Relaxed point defects in NaLi2Ge3SeS5 (P-1)

Each is one defect in a periodic cell, named by the atoms that it adds and removes. Nearby atoms may have rearranged, and its site needn't be the most stable one. Unless it was free, the lattice is the bulk crystal's, which may come from another functional.

One interstitial Se atom (Ge18Li12Na6S30Se7, charge -2), relaxed in r2SCAN:
73
Lattice="-0.5751 -5.5707 -10.0083 -9.9842 -8.0156 0.0146 -10.2679 8.2792 0.0029" pbc="T T T"
Na -7.333 -5.495 -9.945
Na -14.155 -5.375 -9.877
S -16.421 -7.635 -9.105
Se -11.572 -10.953 -8.965
S -9.801 -7.269 -9.007
Ge -10.598 -3.481 -8.977
Se -8.369 -2.959 -8.972
Se -15.206 -2.8 -8.968
S -13.153 0.834 -8.969
S -8.605 -10.039 -8.87
Ge -3.794 -3.594 -8.933
Ge -17.428 -3.516 -8.837
Ge -17.464 -5.854 -8.045
Ge -10.932 -5.629 -7.959
Li -12.111 -8.636 -7.868
Ge -4.033 -5.775 -7.944
Li -8.707 -0.669 -7.916
Li -15.865 -0.532 -7.717
S -9.561 1.596 -7.665
S -6.074 -6.311 -7.506
S -12.957 -6.227 -7.475
S -5.03 -2.475 -7.369
S -11.812 -2.321 -7.449
Se -8.123 -9.143 -6.925
Li -14.215 -3.803 -6.639
Li -7.422 -3.759 -6.552
Li -0.805 -3.634 -6.465
S -16.287 -5.536 -6.151
Ge -17.708 -3.421 -6.109
S -2.934 -5.265 -5.978
S -9.78 -5.172 -6.021
S -14.561 -1.198 -5.556
S -11.274 -9.333 -5.468
Ge -4.365 -3.552 -5.458
Ge -11.133 -3.383 -5.541
S -7.926 -1.329 -5.472
Na -8.661 1.398 -5.063
Na -12.042 -6.667 -4.9
Na -15.475 1.406 -4.929
S -9.401 4.066 -4.696
Ge -16.349 -2.032 -4.599
Ge -9.722 -1.81 -4.36
S -6.069 -4.226 -4.299
S -12.808 -4.007 -4.322
Ge -3.01 -1.907 -4.292
S -17.693 -0.228 -3.987
S -11.06 0.004 -3.942
S -4.383 -0.136 -3.827
Li -19.826 -1.745 -3.618
Li -6.588 -1.881 -3.304
Li -13.45 -1.47 -3.296
S -15.814 -3.125 -2.589
Li -8.22 3.59 -2.555
S -9.143 -2.882 -2.418
S -2.29 -2.95 -2.406
S -14.553 0.88 -2.383
S -7.944 1.083 -2.379
S -11.222 -6.993 -2.296
Li -11.704 -4.55 -2.073
Ge -16.615 0.269 -2.03
Ge -10.002 0.566 -1.982
Ge -3.264 0.414 -1.886
Li -5.241 -5.037 -1.648
S -7.501 -6.36 -1.128
Ge -16.967 -1.9 -1.059
Se -9.213 5.549 -1.098
Ge -10.354 -1.601 -0.967
Se -5.696 -2.489 -0.858
Se -12.516 -2.346 -0.88
Ge -3.516 -1.785 -0.9
S -11.219 2.153 -0.911
S -4.468 2.031 -0.846
Na -20.114 0.222 -0.017

One interstitial Se atom (Ge18Li12Na6S30Se7, charge -4), relaxed in r2SCAN:
73
Lattice="-0.5751 -5.5707 -10.0083 -9.9842 -8.0156 0.0146 -10.2679 8.2792 0.0029" pbc="T T T"
Na -6.97 -5.032 -9.994
Na -14.358 -5.575 -9.946
Se -11.449 -10.964 -9.124
Ge -3.605 -3.827 -9.095
Ge -17.401 -3.327 -9.128
S -9.728 -7.508 -8.966
S -16.671 -7.406 -8.966
Ge -10.609 -3.617 -8.978
Se -8.465 -2.788 -9.027
Se -15.014 -3.211 -8.601
Li -9.185 -0.301 -8.287
Ge -10.85 -5.809 -7.983
S -12.849 0.482 -8.027
Li -12.154 -8.761 -7.942
Ge -3.784 -6.02 -7.92
Ge -17.651 -5.506 -7.912
Li -15.059 -0.645 -7.784
S -5.93 -6.394 -7.686
S -4.925 -2.559 -7.704
S -12.889 -6.349 -7.538
S -9.773 1.936 -7.518
S -11.815 -2.513 -7.423
S -18.477 -2.454 -7.197
Li -7.442 -3.593 -6.686
Li -10.773 4.414 -6.662
Li -14.37 -3.817 -6.22
S -9.692 -5.253 -6.068
S -2.9 -5.143 -5.951
S -16.544 -5.368 -5.78
S -11.204 -9.389 -5.708
Ge -4.334 -3.454 -5.704
S -8.108 -1.213 -5.577
Ge -11.102 -3.519 -5.528
Ge -17.826 -3.562 -5.37
S -14.635 -1.31 -5.353
Na -15.493 1.421 -5.053
Na -11.915 -6.756 -5.008
Na -8.979 1.402 -4.978
S -6.133 -4.098 -4.636
Ge -3.02 -1.816 -4.566
S -12.763 -4.162 -4.286
Ge -16.428 -1.96 -4.302
Ge -9.77 -1.869 -4.35
S -4.316 -0.007 -4.238
S -9.639 4.04 -4.213
S -17.852 -0.252 -4.1
Li -6.368 -1.664 -3.892
S -11.163 -0.118 -3.838
Li -10.047 -9.731 -3.352
Li -13.407 -1.727 -3.238
S -2.444 -2.873 -2.677
S -11.08 -7.176 -2.513
S -9.202 -2.964 -2.445
S -14.844 1.072 -2.375
S -8.018 1.095 -2.373
Li -5.697 -4.925 -2.338
S -15.891 -2.836 -2.27
Ge -16.979 0.622 -2.159
Ge -3.181 0.227 -2.094
S -7.984 -5.938 -2.017
Li -8.723 3.485 -1.973
Li -11.755 -4.863 -1.88
Ge -10.018 0.458 -1.915
Se -5.996 -1.827 -1.421
S -4.149 2.129 -1.018
Se -12.503 -2.419 -0.859
Ge -10.311 -1.735 -0.914
Ge -17.167 -1.51 -0.918
S -11.224 2.098 -0.908
Se -9.385 5.775 -0.867
Ge -3.571 -1.902 -0.808
Na -9.664 -7.739 -0.153
Se -5.256 -3.85 -0.114

One interstitial Se atom (Ge18Li12Na6S30Se7, charge +1, atomic moments summing to 0.7 μB), loosely relaxed in r2SCAN:
73
Lattice="-0.5751 -5.5707 -10.0083 -9.9842 -8.0156 0.0146 -10.2679 8.2792 0.0029" pbc="T T T"
Ge -10.55 -3.521 -9.121
Se -15.107 -3.004 -9.068
Se -8.365 -2.839 -9.136
Se -11.553 -10.914 -9.031
S -16.496 -7.399 -9.022
S -9.746 -7.391 -9.026
Ge -17.349 -3.568 -9.007
Ge -3.745 -3.574 -9.025
S -12.844 0.917 -8.657
Se -6.112 -8.299 -8.431
Ge -10.872 -5.674 -8.061
Ge -17.645 -5.739 -7.997
Li -9.337 -0.6 -8.04
Li -12.056 -8.631 -7.946
Ge -3.803 -5.712 -7.928
S -6.046 -6.205 -7.7
Li -14.051 -1.097 -7.749
S -12.919 -6.256 -7.615
S -11.705 -2.282 -7.577
S -9.734 1.838 -7.609
S -5.119 -2.52 -7.548
S -18.618 -2.446 -7.508
Li -14.214 -4.228 -6.697
Li -0.683 -3.753 -6.605
Li -7.599 -3.405 -6.63
S -16.532 -5.228 -6.053
S -9.764 -5.133 -6.127
S -3.023 -5.192 -5.882
S -8.168 -1.175 -5.704
S -11.207 -9.271 -5.628
Ge -17.835 -3.388 -5.599
Ge -11.182 -3.406 -5.626
Ge -4.417 -3.403 -5.568
S -14.687 -0.994 -5.44
Na -12.02 -6.671 -4.983
Na -8.956 1.457 -5.034
Na -5.366 -6.677 -4.933
S -12.913 -4.035 -4.497
Ge -2.96 -1.846 -4.49
Ge -9.823 -1.799 -4.433
Ge -16.46 -1.748 -4.441
S -9.561 4.109 -4.386
S -6.126 -3.945 -4.334
S -17.874 -0.013 -3.939
S -11.181 -0.038 -3.928
S -4.332 -0.145 -3.841
Li -6.829 -1.309 -3.642
Li -20.163 -1.565 -3.393
Li -13.44 -1.556 -3.316
S -2.312 -3.091 -2.718
S -15.884 -2.846 -2.503
S -9.078 -2.844 -2.537
S -7.944 0.934 -2.52
S -11.122 -7.11 -2.414
S -14.706 1.039 -2.398
Li -11.782 -4.7 -2.151
Li -8.583 3.439 -2.084
Li -5.084 -4.867 -2.002
Ge -16.764 0.501 -1.992
Ge -10.013 0.463 -2.023
Ge -3.14 0.247 -1.905
S -11.092 2.217 -1.079
S -7.597 -6.055 -0.99
Se -12.482 -2.469 -0.981
Ge -17.09 -1.671 -0.969
Ge -10.321 -1.711 -0.996
S -4.329 1.968 -0.96
Ge -3.221 -2.026 -0.879
Se -9.307 5.706 -0.926
Se -5.711 -2.468 -0.779
Na -6.655 0.335 -0.161
Na -9.911 -7.907 -0.016
Na -13.646 -0.032 -0.019

One interstitial Se atom (Ge18Li12Na6S30Se7, charge +3, atomic moments summing to 0.6 μB), loosely relaxed in r2SCAN:
73
Lattice="-0.5751 -5.5707 -10.0083 -9.9842 -8.0156 0.0146 -10.2679 8.2792 0.0029" pbc="T T T"
Na -7.246 -5.041 -9.96
Na -10.839 2.699 -9.974
Se -8.506 -2.485 -9.164
S -16.31 -7.421 -9.119
Ge -17.501 -3.734 -9.146
Se -11.479 -10.965 -9.019
S -9.581 -7.309 -8.978
Ge -3.693 -3.577 -8.956
Ge -10.628 -3.459 -9.006
Se -15.165 -3.153 -8.924
S -12.909 0.921 -8.912
Ge -17.619 -5.905 -8.081
Li -12.31 -8.626 -8.016
Ge -3.967 -5.759 -7.967
Ge -10.746 -5.661 -7.982
S -6.059 -6.323 -7.735
S -18.45 -2.316 -7.684
Li -16.025 -0.548 -7.743
S -12.82 -6.124 -7.551
S -9.673 1.65 -7.628
Li -9.514 -0.782 -7.52
S -4.948 -2.421 -7.443
S -11.734 -2.326 -7.369
Li -0.833 -3.648 -6.569
Li -7.378 -3.596 -6.489
Li -13.877 -3.774 -6.393
S -16.43 -5.163 -6.272
S -9.61 -5.15 -6.076
S -2.973 -5.272 -5.965
Ge -17.836 -3.426 -5.768
S -14.718 -1.293 -5.696
S -11.291 -9.301 -5.621
S -7.987 -1.265 -5.596
Ge -11.019 -3.458 -5.479
Ge -4.329 -3.493 -5.518
Na -15.539 1.399 -5.12
Na -11.963 -6.677 -4.971
Na -8.784 1.367 -5.022
S -9.561 4.039 -4.566
Ge -16.438 -1.899 -4.536
S -6.104 -4.105 -4.406
Ge -2.967 -1.851 -4.357
S -12.708 -4.068 -4.266
Ge -9.65 -1.863 -4.321
S -17.867 -0.176 -4.034
S -11.041 -0.113 -3.905
S -4.373 -0.133 -3.789
Li -20.12 -1.581 -3.645
Li -6.718 -1.606 -3.478
Li -13.351 -1.679 -3.325
S -15.85 -3.044 -2.619
Li -5.385 -5.284 -2.468
S -2.121 -2.815 -2.464
S -14.691 0.709 -2.531
Li -8.187 3.447 -2.492
S -11.107 -7.107 -2.379
S -8.916 -2.861 -2.401
S -7.858 0.966 -2.422
Ge -16.765 0.28 -2.102
Ge -9.935 0.463 -1.992
Li -11.465 -4.675 -1.948
Ge -3.198 0.504 -1.944
S -7.519 -6.153 -1.194
Ge -16.953 -1.87 -1.015
Se -11.281 2.182 -1.033
Se -12.337 -2.495 -0.852
Ge -10.192 -1.687 -0.913
S -4.329 2.134 -0.889
Se -9.11 5.28 -0.864
Ge -3.183 -1.654 -0.841
S -14.162 3.595 -0.711
Se -5.229 -2.882 -0.499
Na -13.464 -0.058 -0.054

One interstitial Se atom (Ge18Li12Na6S30Se7, charge -1, atomic moments summing to 0.6 μB), relaxed in r2SCAN:
73
Lattice="-0.5751 -5.5707 -10.0083 -9.9842 -8.0156 0.0146 -10.2679 8.2792 0.0029" pbc="T T T"
Na -10.866 2.644 -9.981
Na -7.328 -5.466 -9.941
Na -14.089 -5.401 -9.926
Ge -17.345 -3.49 -9.245
S -16.438 -7.383 -9.055
Se -15.157 -2.79 -9.081
Se -11.653 -11.001 -8.972
S -9.759 -7.339 -8.96
Ge -3.869 -3.626 -8.961
Ge -10.578 -3.5 -8.962
Se -8.371 -2.89 -8.976
S -13.218 0.79 -8.964
S -8.657 -10.253 -8.831
Ge -4.091 -5.801 -7.96
Ge -17.552 -5.636 -8.046
Li -12.177 -8.651 -7.904
Ge -10.881 -5.664 -7.947
Li -8.734 -0.574 -7.862
Li -15.807 -0.552 -7.782
S -9.605 1.767 -7.614
S -6.128 -6.337 -7.501
S -12.928 -6.219 -7.489
S -5.075 -2.484 -7.398
S -11.818 -2.37 -7.429
Se -8.025 -9.335 -6.933
Li -14.141 -3.78 -6.66
Li -7.421 -3.758 -6.566
Li -0.813 -3.713 -6.479
S -16.334 -5.339 -6.177
S -2.962 -5.288 -6.015
S -9.745 -5.197 -6.007
Ge -17.807 -3.391 -5.812
S -14.577 -1.285 -5.555
S -11.266 -9.372 -5.488
Ge -4.367 -3.553 -5.496
Ge -11.11 -3.42 -5.519
S -7.936 -1.304 -5.481
Na -15.428 1.379 -4.983
Na -8.676 1.41 -5.016
Na -12.036 -6.696 -4.912
Ge -16.32 -2.034 -4.474
S -9.496 4.049 -4.481
S -6.055 -4.224 -4.313
S -12.784 -4.041 -4.299
Ge -3.007 -1.929 -4.315
Ge -9.711 -1.826 -4.349
S -17.679 -0.211 -4.023
S -4.38 -0.158 -3.856
S -11.053 -0.027 -3.904
Li -19.913 -1.683 -3.509
Li -6.609 -1.871 -3.301
Li -13.36 -1.502 -3.304
S -15.788 -3.063 -2.464
S -14.486 0.879 -2.452
S -2.339 -2.999 -2.415
S -9.102 -2.903 -2.417
S -7.926 1.048 -2.357
S -11.221 -7.055 -2.308
Li -8.274 3.549 -2.3
Ge -16.558 0.322 -2.123
Li -11.691 -4.608 -2.04
Li -5.068 -4.916 -1.929
Ge -3.276 0.381 -1.91
Ge -9.981 0.525 -1.947
S -7.428 -6.219 -1.351
Ge -16.979 -1.771 -1.019
Se -9.212 5.658 -1.019
Se -5.74 -2.498 -0.861
Se -12.475 -2.386 -0.864
Ge -3.56 -1.809 -0.913
Ge -10.305 -1.654 -0.935
S -4.491 2.01 -0.894
S -11.185 2.139 -0.904

One interstitial Se atom (Ge18Li12Na6S30Se7, charge -3, atomic moments summing to 0.7 μB), relaxed in r2SCAN:
73
Lattice="-0.5751 -5.5707 -10.0083 -9.9842 -8.0156 0.0146 -10.2679 8.2792 0.0029" pbc="T T T"
Na -14.283 -5.502 -9.974
Na -7.023 -5.148 -9.945
Se -11.483 -10.961 -9.153
Ge -3.649 -3.779 -9.102
Ge -17.324 -3.206 -9.063
S -9.729 -7.486 -8.964
Ge -10.593 -3.599 -8.979
Se -8.429 -2.823 -9.04
S -16.623 -7.35 -8.95
Se -14.923 -3.156 -8.582
S -12.715 0.675 -8.355
Li -9.181 -0.339 -8.227
Li -12.186 -8.73 -7.985
Ge -3.778 -5.957 -7.956
Ge -10.852 -5.787 -7.976
Ge -17.646 -5.472 -7.994
Li -14.903 -0.59 -7.798
S -5.866 -6.522 -7.706
S -4.967 -2.537 -7.7
S -12.893 -6.312 -7.518
S -9.734 1.984 -7.542
S -11.756 -2.449 -7.414
S -18.5 -2.321 -7.214
Li -0.539 -3.791 -6.669
Li -7.557 -3.472 -6.647
Li -14.286 -3.788 -6.231
S -9.686 -5.234 -6.063
S -2.914 -5.147 -5.973
S -16.554 -5.286 -5.916
S -11.241 -9.394 -5.735
Ge -4.378 -3.471 -5.714
S -8.131 -1.19 -5.59
Ge -11.096 -3.509 -5.523
Ge -17.827 -3.476 -5.429
S -14.592 -1.271 -5.336
Na -11.909 -6.768 -4.985
Na -15.509 1.425 -5.036
Na -8.954 1.436 -4.989
S -6.191 -4.129 -4.672
Ge -3.033 -1.847 -4.574
S -12.75 -4.17 -4.277
Ge -16.408 -1.909 -4.315
Ge -9.782 -1.861 -4.342
S -9.607 4.071 -4.251
S -4.31 -0.03 -4.164
S -17.848 -0.201 -4.046
Li -6.431 -1.706 -3.905
S -11.172 -0.117 -3.838
Li -20.326 -1.518 -3.35
Li -13.351 -1.792 -3.249
S -2.429 -2.952 -2.73
S -11.104 -7.249 -2.471
S -9.231 -2.996 -2.451
S -8.006 1.066 -2.39
Li -5.819 -4.916 -2.327
S -15.858 -2.879 -2.321
S -14.879 1.142 -2.344
Ge -3.205 0.197 -2.058
Ge -16.958 0.546 -2.069
Li -8.695 3.444 -2.006
Li -11.719 -4.864 -1.872
Ge -10.011 0.45 -1.922
S -8.026 -6.129 -1.535
Se -6.038 -1.879 -1.462
S -4.194 2.073 -1.045
Ge -3.572 -1.997 -0.876
Ge -10.314 -1.74 -0.913
Ge -17.123 -1.599 -0.926
S -11.206 2.099 -0.913
Se -9.331 5.689 -0.857
Se -12.512 -2.411 -0.837
Se -5.286 -3.859 -0.106
Na -9.942 -7.973 -0.023

One interstitial S atom (Ge18Li12Na6S31Se6, charge +2), loosely relaxed in r2SCAN:
73
Lattice="-0.5751 -5.5707 -10.0083 -9.9842 -8.0156 0.0146 -10.2679 8.2792 0.0029" pbc="T T T"
Na -7.404 -5.443 -9.905
Se -15.681 -1.374 -9.553
Ge -17.476 -2.888 -9.205
Se -11.542 -11.078 -9.059
Ge -10.588 -3.648 -9.059
Se -8.421 -2.913 -9.115
S -9.672 -7.522 -9.045
Ge -3.752 -3.709 -9.044
S -13.094 0.805 -9.013
S -16.533 -7.776 -8.801
S -15.961 -4.43 -8.809
Li -9.037 -0.52 -8.17
Ge -10.847 -5.836 -8.059
Li -12.359 -8.793 -8.025
Ge -4.099 -5.868 -7.992
Ge -17.231 -5.935 -7.703
S -9.386 2.14 -7.7
S -12.92 -6.34 -7.646
S -11.917 -2.546 -7.569
S -4.943 -2.463 -7.56
S -6.168 -6.355 -7.542
S -18.449 -2.282 -7.279
Li -16.417 -0.487 -7.217
Li -7.475 -3.61 -6.671
Li -0.659 -3.715 -6.611
Li -14.17 -3.943 -6.421
S -9.737 -5.277 -6.133
S -3.004 -5.342 -6.053
S -16.452 -5.36 -5.652
Ge -11.144 -3.537 -5.657
S -8.147 -1.234 -5.747
S -11.181 -9.398 -5.58
Ge -4.339 -3.527 -5.644
S -14.822 -1.333 -5.542
Ge -17.829 -3.528 -5.354
Na -11.983 -6.773 -5.084
Na -9.036 1.358 -5.022
Na -5.324 -6.761 -4.916
Ge -9.794 -1.903 -4.492
S -12.791 -4.163 -4.378
S -6.087 -3.999 -4.447
Ge -2.929 -1.966 -4.45
S -9.657 3.986 -4.32
Ge -16.456 -1.868 -4.211
S -11.163 -0.166 -3.92
S -4.319 -0.211 -3.914
Li -6.838 -1.456 -3.684
S -17.79 -0.078 -3.749
Li -13.305 -1.863 -3.394
Li -20.077 -1.593 -3.348
S -9.051 -2.976 -2.589
S -11.061 -7.114 -2.506
S -2.325 -3.078 -2.503
S -7.895 0.8 -2.475
Li -4.703 -4.574 -2.443
S -15.751 -2.87 -2.304
S -14.706 1.244 -2.335
Li -11.572 -4.692 -2.138
Ge -3.135 0.465 -2.079
Ge -9.964 0.329 -2.017
Li -8.581 3.27 -1.875
Ge -16.677 0.531 -1.798
S -11.081 2.073 -1.066
S -7.839 -6.132 -0.974
Se -5.571 -2.35 -0.957
Ge -10.249 -1.845 -1.005
Ge -3.242 -1.677 -1.004
S -4.342 2.013 -0.999
Se -12.43 -2.546 -0.926
Se -9.216 5.676 -0.876
Ge -16.99 -1.697 -0.786
Na -13.212 0.134 -0.243
Na -20.19 0.264 -0.041

One interstitial S atom (Ge18Li12Na6S31Se6, charge +4), loosely relaxed in r2SCAN:
73
Lattice="-0.5751 -5.5707 -10.0083 -9.9842 -8.0156 0.0146 -10.2679 8.2792 0.0029" pbc="T T T"
Na -10.531 -13.423 -9.97
Se -8.551 -2.208 -9.39
S -9.596 -7.324 -9.094
Ge -10.651 -3.424 -9.123
Ge -3.823 -3.692 -8.989
Ge -17.271 -3.519 -8.966
Se -15.131 -2.805 -9.007
S -13.189 0.739 -8.997
S -16.236 -7.285 -8.855
Se -11.624 -10.952 -8.827
Li -12.684 -8.428 -8.484
Ge -10.687 -5.655 -8.068
Li -15.774 -0.4 -8.084
Ge -4.116 -5.88 -8.008
Ge -17.549 -5.701 -7.883
S -12.776 -6.061 -7.687
S -6.201 -6.317 -7.585
S -9.648 1.763 -7.619
S -5.087 -2.564 -7.459
S -11.71 -2.235 -7.516
S -18.72 -2.501 -7.361
Li -9.517 -0.708 -7.441
Li -10.88 3.794 -6.699
Li -14.273 -3.54 -6.536
Li -7.328 -3.798 -6.288
S -11.525 -9.165 -6.091
S -3.009 -5.443 -6.051
S -9.664 -5.111 -6.123
S -9.581 -9.032 -5.973
S -16.506 -5.168 -5.936
Ge -4.332 -3.651 -5.597
Ge -11.109 -3.392 -5.606
S -7.987 -1.361 -5.607
S -14.889 -1.184 -5.577
Ge -17.916 -3.439 -5.432
Na -5.389 -6.836 -4.975
Na -12.08 -6.519 -5.022
Na -8.728 1.292 -4.973
S -12.848 -3.971 -4.452
Ge -2.977 -2.049 -4.367
Ge -9.711 -1.866 -4.379
S -9.725 3.979 -4.362
S -5.977 -4.152 -4.282
Ge -16.506 -1.815 -4.297
S -4.191 -0.188 -3.982
S -11.062 -0.068 -3.966
S -17.935 -0.13 -3.658
Li -20.069 -1.691 -3.429
Li -13.386 -1.568 -3.436
Li -6.64 -1.763 -3.347
S -9.07 -2.932 -2.473
S -2.067 -2.925 -2.517
S -11.05 -7.078 -2.438
S -15.727 -2.906 -2.424
S -7.908 0.942 -2.365
S -14.696 0.984 -2.392
Li -8.512 3.275 -2.324
Li -11.699 -4.612 -2.205
Li -4.996 -4.873 -1.967
Ge -3.112 0.381 -2
Ge -9.997 0.465 -2.014
Ge -16.719 0.491 -1.856
S -11.185 2.185 -1.071
Se -5.572 -2.541 -0.958
Se -12.456 -2.426 -0.968
Ge -3.413 -1.797 -0.989
Ge -10.27 -1.702 -0.992
S -4.306 2.033 -0.993
S -7.617 -6.124 -0.885
Ge -16.75 -1.717 -0.812
Se -8.923 5.199 -0.588
Na -6.661 -0.023 -0.082
Na -13.426 0.223 -0.05

One interstitial S atom (Ge18Li12Na6S31Se6, charge -2), loosely relaxed in r2SCAN:
73
Lattice="-0.5751 -5.5707 -10.0083 -9.9842 -8.0156 0.0146 -10.2679 8.2792 0.0029" pbc="T T T"
Na -7.321 -5.485 -9.958
Na -14.154 -5.371 -9.876
S -16.428 -7.643 -9.113
Se -11.569 -10.969 -8.973
S -9.785 -7.262 -8.964
Se -8.369 -2.952 -8.959
Se -15.212 -2.799 -8.972
S -13.146 0.829 -8.989
Ge -3.793 -3.614 -8.95
Ge -17.434 -3.532 -8.855
Ge -10.599 -3.471 -8.949
S -8.589 -10.019 -8.803
Ge -17.461 -5.86 -8.044
Ge -4.041 -5.796 -7.959
Li -12.138 -8.627 -7.912
Ge -10.931 -5.618 -7.936
Li -8.689 -0.677 -7.871
Li -15.965 -0.558 -7.711
S -9.559 1.583 -7.664
S -6.084 -6.327 -7.52
S -12.961 -6.211 -7.467
S -5.02 -2.478 -7.391
S -11.809 -2.309 -7.42
S -8.076 -9.26 -6.989
Li -14.214 -3.801 -6.632
Li -7.43 -3.747 -6.542
Li -0.805 -3.636 -6.486
S -16.291 -5.529 -6.149
Ge -17.715 -3.395 -6.13
S -2.933 -5.277 -5.999
S -9.782 -5.164 -5.997
S -14.565 -1.196 -5.561
S -11.268 -9.32 -5.499
Ge -4.352 -3.553 -5.482
Ge -11.134 -3.377 -5.514
S -7.927 -1.321 -5.452
Na -8.671 1.413 -5.058
Na -12.05 -6.664 -4.904
Na -15.463 1.407 -4.938
S -9.41 4.092 -4.719
Ge -16.357 -2.017 -4.604
S -6.057 -4.221 -4.322
S -12.816 -4 -4.304
Ge -2.993 -1.908 -4.317
Ge -9.719 -1.806 -4.331
S -17.694 -0.204 -4.001
S -11.062 0 -3.905
S -4.374 -0.144 -3.849
Li -19.828 -1.718 -3.63
Li -6.561 -1.899 -3.316
Li -13.46 -1.469 -3.286
S -15.826 -3.116 -2.6
Li -8.222 3.617 -2.58
S -2.276 -2.951 -2.429
S -9.122 -2.873 -2.393
S -14.563 0.874 -2.379
S -7.952 1.112 -2.371
S -11.216 -6.999 -2.307
Li -11.725 -4.565 -2.05
Ge -16.632 0.273 -2.037
Ge -9.999 0.575 -1.952
Ge -3.259 0.406 -1.906
Li -15.486 3.225 -1.606
S -7.51 -6.35 -1.12
Ge -16.981 -1.895 -1.061
Se -9.225 5.548 -1.114
Se -5.689 -2.494 -0.875
Ge -3.508 -1.792 -0.919
Ge -10.327 -1.598 -0.933
S -4.46 2.028 -0.868
S -11.226 2.151 -0.88
Se -12.49 -2.346 -0.847
Na -20.139 0.192 -0.012

One interstitial S atom (Ge18Li12Na6S31Se6, charge -4), relaxed in r2SCAN:
73
Lattice="-0.5751 -5.5707 -10.0083 -9.9842 -8.0156 0.0146 -10.2679 8.2792 0.0029" pbc="T T T"
Na -6.983 -5.036 -9.979
Na -14.373 -5.565 -9.922
Se -11.483 -10.973 -9.114
Ge -3.644 -3.823 -9.08
Ge -17.366 -3.248 -9.142
S -9.723 -7.5 -8.975
S -16.673 -7.369 -8.958
Ge -10.604 -3.606 -8.98
Se -8.459 -2.788 -9.026
Se -14.998 -3.176 -8.611
Li -9.136 -0.278 -8.26
S -12.948 0.504 -8.06
Li -12.088 -8.725 -7.978
Ge -10.844 -5.799 -7.981
Ge -3.855 -5.988 -7.884
Ge -17.659 -5.448 -7.942
Li -15.175 -0.673 -7.864
S -4.986 -2.558 -7.717
S -6.005 -6.358 -7.65
S -12.88 -6.35 -7.533
S -9.78 1.974 -7.534
S -11.815 -2.501 -7.431
S -18.46 -2.422 -7.188
Li -7.43 -3.688 -6.702
Li -10.763 4.408 -6.669
Li -14.368 -3.818 -6.263
S -9.694 -5.245 -6.063
S -2.939 -5.131 -5.947
S -16.549 -5.359 -5.818
S -11.201 -9.368 -5.731
Ge -4.371 -3.429 -5.711
S -8.107 -1.207 -5.599
Ge -11.107 -3.508 -5.533
Ge -17.81 -3.547 -5.37
S -14.639 -1.292 -5.375
Na -11.942 -6.751 -4.978
Na -15.515 1.424 -5.031
Na -8.97 1.411 -4.997
S -6.141 -4.088 -4.603
Ge -3.01 -1.823 -4.594
Ge -9.771 -1.851 -4.371
S -12.766 -4.153 -4.29
Ge -16.408 -1.953 -4.295
S -9.624 4.041 -4.217
S -17.845 -0.251 -4.094
S -4.293 -0.047 -4.105
Li -6.461 -1.728 -3.826
S -11.16 -0.102 -3.846
Li -10.042 -9.767 -3.367
Li -13.412 -1.717 -3.253
S -2.412 -2.988 -2.785
S -11.038 -7.217 -2.512
S -9.168 -2.928 -2.464
S -14.831 1.082 -2.366
S -7.997 1.071 -2.382
Li -5.682 -4.898 -2.25
S -15.865 -2.82 -2.258
Ge -16.967 0.63 -2.159
S -7.965 -5.922 -2.02
Ge -3.098 0.119 -2.003
Li -8.734 3.475 -1.963
Li -11.777 -4.921 -1.853
Ge -10.008 0.461 -1.924
Se -5.944 -1.852 -1.358
S -4.139 2.054 -1.036
Se -12.494 -2.42 -0.87
Ge -10.307 -1.73 -0.926
Ge -17.162 -1.5 -0.918
S -11.199 2.114 -0.923
Se -9.376 5.773 -0.862
Ge -3.463 -2.145 -0.795
Na -9.611 -7.693 -0.165
S -5.365 -3.749 -0.164

One interstitial S atom (Ge18Li12Na6S31Se6, charge +1, atomic moments summing to 0.6 μB), loosely relaxed in r2SCAN:
73
Lattice="-0.5751 -5.5707 -10.0083 -9.9842 -8.0156 0.0146 -10.2679 8.2792 0.0029" pbc="T T T"
Na -7.333 -5.379 -9.976
Se -15.384 -1.563 -9.48
Ge -17.236 -2.917 -9.195
Se -11.539 -11.024 -9.083
Ge -10.623 -3.656 -9.054
Ge -3.754 -3.668 -9.066
Se -8.459 -2.908 -9.108
S -13.108 0.892 -9.115
S -9.672 -7.488 -9.04
S -16.647 -7.887 -8.782
S -15.933 -4.633 -8.753
Li -9.136 -0.563 -8.187
Ge -10.864 -5.836 -8.041
Ge -4.086 -5.829 -8.028
Li -12.396 -8.813 -7.937
Ge -17.309 -6.026 -7.672
S -9.466 2.073 -7.681
S -12.927 -6.362 -7.609
S -6.144 -6.336 -7.55
S -11.919 -2.531 -7.557
S -4.935 -2.44 -7.545
S -18.36 -2.322 -7.332
Li -16.291 -0.487 -7.342
Li -0.621 -3.691 -6.672
Li -7.435 -3.61 -6.654
Li -14.234 -4.005 -6.437
S -9.736 -5.251 -6.132
S -2.959 -5.323 -6.097
S -8.112 -1.242 -5.666
S -11.158 -9.373 -5.615
S -16.528 -5.42 -5.609
Ge -11.155 -3.518 -5.644
Ge -4.306 -3.527 -5.636
S -14.816 -1.349 -5.531
Ge -17.839 -3.534 -5.382
Na -11.926 -6.751 -5.056
Na -9.105 1.369 -4.998
Na -15.519 1.486 -4.926
Ge -9.79 -1.906 -4.46
Ge -2.917 -1.919 -4.472
S -12.806 -4.15 -4.376
S -6.041 -4.053 -4.445
S -9.699 4.035 -4.364
Ge -16.467 -1.886 -4.224
S -4.262 -0.115 -4.003
S -11.199 -0.186 -3.908
S -17.78 -0.085 -3.733
Li -6.686 -1.53 -3.588
Li -20.094 -1.561 -3.366
Li -13.361 -1.846 -3.348
S -11.046 -7.072 -2.487
S -9.129 -2.998 -2.542
S -2.334 -3.006 -2.528
S -7.976 0.892 -2.472
Li -4.78 -4.591 -2.28
S -15.789 -2.911 -2.313
S -14.661 1.156 -2.341
Li -11.485 -4.639 -2.15
Ge -3.134 0.498 -2.096
Ge -10.014 0.347 -2.005
Li -8.652 3.31 -1.933
Ge -16.649 0.498 -1.786
Se -5.671 -2.205 -1.106
Ge -3.396 -1.639 -1.066
Ge -10.297 -1.825 -0.971
S -11.155 2.068 -1.04
S -4.348 2.069 -1.016
S -7.709 -6.119 -0.939
Se -12.476 -2.544 -0.904
Se -9.26 5.679 -0.903
Ge -17.021 -1.732 -0.786
Na -13.193 0.133 -0.213
Na -9.941 -7.994 -0.047
